Relaxed structures: Ag2ZnAlF7

In Ag2ZnAlF7, one Ag atom in 8 (8-fold site) was replaced by Cd or Hg. All runs used one cell of 44 atoms, in which the atoms and the lattice relaxed.

Ag2ZnAlF7 (Imma), relaxed in r2SCAN:
{"group": "Imma", "cell": {"a": 7.204, "b": 10.119, "c": 7.611}, "sites": [["Ag", "4a", 0, 0, 0], ["Ag", "4d", 0.25, 0.25, 0.75], ["Al", "4b", 0, 0, 0.5], ["F", "4e", 0, 0.25, 0.136], ["F", "8h", 0, 0.0868, 0.7106], ["F", "16j", 0.1801, 0.1105, 0.4282], ["Zn", "4c", 0.25, 0.25, 0.25]]}

Ag2ZnAlF7 (Imma), relaxed in PBEsol:
{"group": "Imma", "cell": {"a": 7.189, "b": 10.135, "c": 7.626}, "sites": [["Ag", "4a", 0, 0, 0], ["Ag", "4d", 0.25, 0.25, 0.75], ["Al", "4b", 0, 0, 0.5], ["F", "4e", 0, 0.25, 0.1368], ["F", "8h", 0, 0.0874, 0.712], ["F", "16j", 0.1814, 0.1105, 0.429], ["Zn", "4c", 0.25, 0.25, 0.25]]}

Ag2ZnAlF7 (Imma), relaxed in r2SCAN+D3(BJ)-ATM:
{"group": "Imma", "cell": {"a": 7.187, "b": 10.096, "c": 7.585}, "sites": [["Ag", "4a", 0, 0, 0], ["Ag", "4d", 0.25, 0.25, 0.75], ["Al", "4b", 0, 0, 0.5], ["F", "4e", 0, 0.25, 0.1349], ["F", "8h", 0, 0.0868, 0.7111], ["F", "16j", 0.1802, 0.1106, 0.4284], ["Zn", "4c", 0.25, 0.25, 0.25]]}

Cd substituting for Ag (8-fold site) in Ag2ZnAlF7 (Imma), 1 in 8, relaxed in r2SCAN:
{"group": "P2/m", "cell": {"a": 7.608, "b": 7.178, "c": 10.189, "beta": 90.08}, "sites": [["Ag", "1c", 0, 0, 0.5], ["Ag", "1e", 0.5, 0.5, 0], ["Ag", "1h", 0.5, 0.5, 0.5], ["Ag", "4o", 0.2678, 0.2559, 0.2534], ["Al", "1b", 0, 0.5, 0], ["Al", "1d", 0.5, 0, 0], ["Al", "1f", 0, 0.5, 0.5], ["Al", "1g", 0.5, 0, 0.5], ["Cd", "1a", 0, 0, 0], ["F", "2m", 0.1347, 0, 0.774], ["F", "2m", 0.2764, 0, 0.0703], ["F", "2m", 0.2911, 0, 0.4125], ["F", "2n", 0.2054, 0.5, 0.0905], ["F", "2n", 0.2118, 0.5, 0.4203], ["F", "2n", 0.3626, 0.5, 0.7524], ["F", "4o", 0.0686, 0.3182, 0.6128], ["F", "4o", 0.0785, 0.3145, 0.8957], ["F", "4o", 0.423, 0.1792, 0.6092], ["F", "4o", 0.4412, 0.179, 0.8846], ["Zn", "4o", 0.2502, 0.2506, 0.7499]]}

Cd substituting for Ag (8-fold site) in Ag2ZnAlF7 (Imma), 1 in 8, relaxed in PBEsol:
{"group": "P2/m", "cell": {"a": 7.623, "b": 7.162, "c": 10.212, "beta": 90.13}, "sites": [["Ag", "1c", 0, 0, 0.5], ["Ag", "1e", 0.5, 0.5, 0], ["Ag", "1h", 0.5, 0.5, 0.5], ["Ag", "4o", 0.2841, 0.2638, 0.2542], ["Al", "1b", 0, 0.5, 0], ["Al", "1d", 0.5, 0, 0], ["Al", "1f", 0, 0.5, 0.5], ["Al", "1g", 0.5, 0, 0.5], ["Cd", "1a", 0, 0, 0], ["F", "2m", 0.1342, 0, 0.7756], ["F", "2m", 0.2754, 0, 0.0716], ["F", "2m", 0.2915, 0, 0.4093], ["F", "2n", 0.207, 0.5, 0.0903], ["F", "2n", 0.2138, 0.5, 0.4223], ["F", "2n", 0.3613, 0.5, 0.7522], ["F", "4o", 0.0659, 0.3164, 0.6132], ["F", "4o", 0.0774, 0.3131, 0.8959], ["F", "4o", 0.4206, 0.1802, 0.6085], ["F", "4o", 0.4407, 0.1801, 0.8845], ["Zn", "4o", 0.2475, 0.2508, 0.7497]]}

Cd substituting for Ag (8-fold site) in Ag2ZnAlF7 (Imma), 1 in 8, relaxed in r2SCAN+D3(BJ)-ATM:
{"group": "P2/m", "cell": {"a": 7.586, "b": 7.159, "c": 10.164, "beta": 90.11}, "sites": [["Ag", "1c", 0, 0, 0.5], ["Ag", "1e", 0.5, 0.5, 0], ["Ag", "1h", 0.5, 0.5, 0.5], ["Ag", "4o", 0.2668, 0.2557, 0.2534], ["Al", "1b", 0, 0.5, 0], ["Al", "1d", 0.5, 0, 0], ["Al", "1f", 0, 0.5, 0.5], ["Al", "1g", 0.5, 0, 0.5], ["Cd", "1a", 0, 0, 0], ["F", "2m", 0.1335, 0, 0.7737], ["F", "2m", 0.2763, 0, 0.0705], ["F", "2m", 0.2907, 0, 0.4124], ["F", "2n", 0.2057, 0.5, 0.0906], ["F", "2n", 0.2121, 0.5, 0.4205], ["F", "2n", 0.3636, 0.5, 0.7523], ["F", "4o", 0.0682, 0.318, 0.6131], ["F", "4o", 0.0784, 0.3143, 0.8956], ["F", "4o", 0.4231, 0.1794, 0.6093], ["F", "4o", 0.4411, 0.1792, 0.8846], ["Zn", "4o", 0.2502, 0.2506, 0.7498]]}

Hg substituting for Ag (8-fold site) in Ag2ZnAlF7 (Imma), 1 in 8, spin-polarized, relaxed in r2SCAN:
{"group": "P2/m", "cell": {"a": 7.681, "b": 7.257, "c": 10.071, "beta": 90.17}, "sites": [["Ag", "1c", 0, 0, 0.5], ["Ag", "1e", 0.5, 0.5, 0], ["Ag", "1h", 0.5, 0.5, 0.5], ["Ag", "4o", 0.2341, 0.249, 0.2527], ["Al", "1b", 0, 0.5, 0], ["Al", "1d", 0.5, 0, 0], ["Al", "1f", 0, 0.5, 0.5], ["Al", "1g", 0.5, 0, 0.5], ["F", "2m", 0.1387, 0, 0.7423], ["F", "2m", 0.288, 0, 0.4186], ["F", "2m", 0.3078, 0, 0.1069], ["F", "2n", 0.2086, 0.5, 0.4127], ["F", "2n", 0.211, 0.5, 0.0835], ["F", "2n", 0.3629, 0.5, 0.7487], ["F", "4o", 0.0679, 0.3235, 0.8853], ["F", "4o", 0.0732, 0.3212, 0.6101], ["F", "4o", 0.4086, 0.1794, 0.8988], ["F", "4o", 0.4338, 0.1797, 0.6131], ["Hg", "1a", 0, 0, 0], ["Zn", "4o", 0.2521, 0.2504, 0.7484]]}

Hg substituting for Ag (8-fold site) in Ag2ZnAlF7 (Imma), 1 in 8, spin-polarized, relaxed in PBEsol (doubtful):
{"group": "P2/m", "cell": {"a": 7.714, "b": 7.219, "c": 10.102, "beta": 90.27}, "sites": [["Ag", "1c", 0, 0, 0.5], ["Ag", "1e", 0.5, 0.5, 0], ["Ag", "1h", 0.5, 0.5, 0.5], ["Ag", "4o", 0.2156, 0.2426, 0.2522], ["Al", "1b", 0, 0.5, 0], ["Al", "1d", 0.5, 0, 0], ["Al", "1f", 0, 0.5, 0.5], ["Al", "1g", 0.5, 0, 0.5], ["F", "2m", 0.1383, 0, 0.7444], ["F", "2m", 0.2869, 0, 0.4172], ["F", "2m", 0.3029, 0, 0.1029], ["F", "2n", 0.2083, 0.5, 0.4122], ["F", "2n", 0.2098, 0.5, 0.0861], ["F", "2n", 0.3615, 0.5, 0.7485], ["F", "4o", 0.0701, 0.3212, 0.8866], ["F", "4o", 0.0727, 0.3192, 0.6105], ["F", "4o", 0.4129, 0.1811, 0.8972], ["F", "4o", 0.433, 0.1811, 0.612], ["Hg", "1a", 0, 0, 0], ["Zn", "4o", 0.2546, 0.2497, 0.7481]]}

Hg substituting for Ag (8-fold site) in Ag2ZnAlF7 (Imma), 1 in 8, spin-polarized, relaxed in r2SCAN+D3(BJ)-ATM:
{"group": "P2/m", "cell": {"a": 7.656, "b": 7.241, "c": 10.046, "beta": 90.16}, "sites": [["Ag", "1c", 0, 0, 0.5], ["Ag", "1e", 0.5, 0.5, 0], ["Ag", "1h", 0.5, 0.5, 0.5], ["Ag", "4o", 0.2357, 0.2492, 0.2527], ["Al", "1b", 0, 0.5, 0], ["Al", "1d", 0.5, 0, 0], ["Al", "1f", 0, 0.5, 0.5], ["Al", "1g", 0.5, 0, 0.5], ["F", "2m", 0.138, 0, 0.7423], ["F", "2m", 0.2875, 0, 0.419], ["F", "2m", 0.3078, 0, 0.1073], ["F", "2n", 0.209, 0.5, 0.4126], ["F", "2n", 0.2114, 0.5, 0.0836], ["F", "2n", 0.3642, 0.5, 0.7486], ["F", "4o", 0.0678, 0.3235, 0.8852], ["F", "4o", 0.0733, 0.3211, 0.6101], ["F", "4o", 0.4084, 0.1797, 0.8989], ["F", "4o", 0.4345, 0.1799, 0.6135], ["Hg", "1a", 0, 0, 0], ["Zn", "4o", 0.2521, 0.2505, 0.7483]]}
